Relaxed crystal structures

SmZr2N3 (P-3m1), relaxed in r2SCAN:
{"group": "P-3m1", "cell": {"a": 3.315, "c": 8.296}, "sites": [["Sm", "1a", 0, 0, 0], ["Zr", "2d", "1/3", "2/3", 0.3388], ["N", "1b", 0, 0, 0.5], ["N", "2d", "1/3", "2/3", 0.8057]]}

MgHfZr4N6 (P-3m1), relaxed in r2SCAN:
{"group": "P-3m1", "cell": {"a": 3.222, "c": 15.729}, "sites": [["Mg", "1a", 0, 0, 0], ["Hf", "1b", 0, 0, 0.5], ["Zr", "2d", "1/3", "2/3", 0.1624], ["Zr", "2d", "1/3", "2/3", 0.6683], ["N", "2d", "1/3", "2/3", 0.9153], ["N", "2c", 0, 0, 0.2456], ["N", "2d", "1/3", "2/3", 0.4205]]}

MgHfZr4N6 (C2/m), relaxed in r2SCAN:
{"group": "C2/m", "cell": {"a": 10.19, "b": 4.541, "c": 6.408, "beta": 108.28}, "sites": [["Mg", "2a", 0, 0, 0], ["Hf", "2c", 0, 0, 0.5], ["Zr", "4i", 0.3328, 0, 0.1637], ["Zr", "4i", 0.3393, 0, 0.6715], ["N", "2b", 0, 0.5, 0], ["N", "2d", 0, 0.5, 0.5], ["N", "4i", 0.1623, 0, 0.8299], ["N", "4i", 0.1634, 0, 0.3318]]}

Zr4Ge4Sb3As (P4mm), relaxed in r2SCAN:
{"group": "P4mm", "cell": {"a": 5.354, "c": 8.647}, "sites": [["Ge", "4d", 0.2491, 0.2491, 0], ["Zr", "1a", 0, 0, 0.2555], ["Zr", "1b", 0.5, 0.5, 0.2491], ["Zr", "2c", 0.5, 0, 0.7461], ["As", "1a", 0, 0, 0.6238], ["Sb", "1b", 0.5, 0.5, 0.6101], ["Sb", "2c", 0.5, 0, 0.3927]]}

MgHfZr4N6 (Cmmm), relaxed in r2SCAN:
{"group": "Cmmm", "cell": {"a": 4.538, "b": 13.667, "c": 4.538}, "sites": [["Mg", "2a", 0, 0, 0], ["Hf", "2c", 0.5, 0, 0.5], ["Zr", "4i", 0, 0.3357, 0], ["Zr", "4j", 0, 0.1667, 0.5], ["N", "2b", 0.5, 0, 0], ["N", "2d", 0, 0, 0.5], ["N", "4i", 0, 0.1643, 0], ["N", "4j", 0, 0.3366, 0.5]]}

MgHfZr4N6 (R-3m), relaxed in r2SCAN:
{"group": "R-3m", "cell": {"a": 3.206, "c": 47.705}, "sites": [["Mg", "3a", 0, 0, 0], ["Hf", "3b", 0, 0, 0.5], ["Zr", "6c", 0, 0, 0.3871], ["Zr", "6c", 0, 0, 0.2232], ["N", "6c", 0, 0, 0.3053], ["N", "6c", 0, 0, 0.0806], ["N", "6c", 0, 0, 0.1409]]}
